Relaxed point defects in OsBeSi (Fdd2)

Each is one defect in a periodic cell, named by the atoms that it adds and removes. Nearby atoms may have rearranged, and its site needn't be the most stable one. Unless it was free, the lattice is the bulk crystal's, which may come from another functional.

One interstitial H atom (Be6HOs6Si6), relaxed in r2SCAN with the lattice free:
19
Lattice="-4.074 -0.0096 3.7708 0.0582 6.5435 3.8169 -0.2345 -13.0668 -15.3022" pbc="T T T"
Be -0.199 -8.774 -12.752
Be -2.217 -9.833 -10.896
Si -4.259 -10.953 -10.282
Os -2.227 -7.639 -9.613
Si -2.168 -5.489 -8.364
Os -4.23 -6.643 -7.689
Os -2.152 -5.475 -5.78
Be -4.202 -6.629 -5.178
Si -2.152 -3.26 -4.581
Os -4.162 -4.451 -3.874
Be -2.114 -1.139 -3.233
Si -4.165 -2.261 -2.662
Si -0.047 -0.114 -2.67
Si -2.073 -1.157 -0.733
H -1.053 1.247 -0.564
Os -4.125 -2.305 -0.067
Be -2.126 1.035 0.741
Os -2.023 3.236 1.867
Be -4.021 2.143 2.41
